Relaxed structures: Al0.1875Ga0.8125N/In0.0625Ga0.9375N on GaN(0001)

Each layer is strained to the substrate's lattice, and an alloy is one quasirandom cell.

A superlattice of the two layers (Al4Ga43InN48), relaxed in r2SCAN:
96
Lattice="6.364 0 0 -3.182 5.5114 0 0 0 31.1112" pbc="T T T"
N 0 1.838 0.616
N 3.182 1.882 0.651
N -1.629 4.571 0.65
N 1.629 4.571 0.65
Ga 1.59 0.919 1.258
Ga 4.774 0.919 1.258
Ga 0 3.674 1.26
Al 3.182 3.675 1.266
N 1.59 0.919 3.208
N 4.774 0.919 3.208
N 0 3.675 3.212
N 3.182 3.675 3.162
Ga 0 1.836 3.846
Ga 3.182 1.843 3.835
Ga -1.597 4.591 3.84
Ga 1.597 4.591 3.84
N 0 1.835 5.797
N 3.182 1.837 5.787
N -1.593 4.595 5.797
N 1.593 4.595 5.797
Ga 1.593 0.922 6.44
Ga 4.771 0.922 6.44
Ga 0 3.674 6.431
Ga 3.182 3.671 6.433
N 1.594 0.958 8.406
N 4.77 0.958 8.406
N 0 3.636 8.386
N 3.182 3.632 8.381
Al 0 1.835 8.986
Al 3.182 1.838 8.999
Ga -1.594 4.591 9.003
Ga 1.594 4.591 9.003
N 0 1.836 10.875
N 3.182 1.879 10.896
N -1.626 4.572 10.954
N 1.626 4.572 10.954
Ga 1.592 0.925 11.543
Ga 4.772 0.925 11.543
Ga 0 3.667 11.551
Al 3.182 3.666 11.55
N 3.182 3.669 13.446
N 1.59 0.921 13.495
N 4.774 0.921 13.495
N 0 3.669 13.501
Ga 0 1.835 14.137
Ga 3.182 1.842 14.13
Ga -1.597 4.589 14.124
Ga 1.597 4.589 14.124
N 0 1.836 16.088
N 3.182 1.838 16.082
N -1.593 4.592 16.079
N 1.593 4.592 16.079
Ga 1.59 0.918 16.723
Ga 4.774 0.918 16.723
Ga 0 3.673 16.721
Ga 3.182 3.674 16.722
N 1.59 0.919 18.68
N 4.774 0.919 18.68
N 0 3.673 18.678
N 3.182 3.674 18.67
Ga 0 1.837 19.327
Ga 3.182 1.841 19.313
Ga -1.594 4.591 19.313
Ga 1.594 4.591 19.313
N 0 1.837 21.293
N 3.182 1.846 21.263
N -1.598 4.589 21.263
N 1.598 4.589 21.263
Ga 1.606 0.91 21.904
Ga 4.758 0.91 21.904
Ga 0 3.691 21.904
Ga 3.182 3.674 21.927
N 1.684 0.865 23.841
N 4.68 0.865 23.841
N 0 3.782 23.841
N 3.182 3.675 23.903
Ga 3.182 1.828 24.543
Ga -1.583 4.598 24.543
Ga 1.583 4.598 24.543
In 0 1.837 24.584
N 3.182 1.834 26.519
N -1.588 4.595 26.519
N 1.588 4.595 26.519
N 0 1.838 26.701
Ga 1.61 0.908 27.217
Ga 4.754 0.908 27.217
Ga 0 3.697 27.216
Ga 3.182 3.675 27.164
N 3.182 3.675 29.128
N 1.604 0.912 29.168
N 4.76 0.912 29.168
N 0 3.689 29.168
Ga 0 1.838 29.772
Ga 3.182 1.846 29.806
Ga -1.598 4.589 29.805
Ga 1.598 4.589 29.805
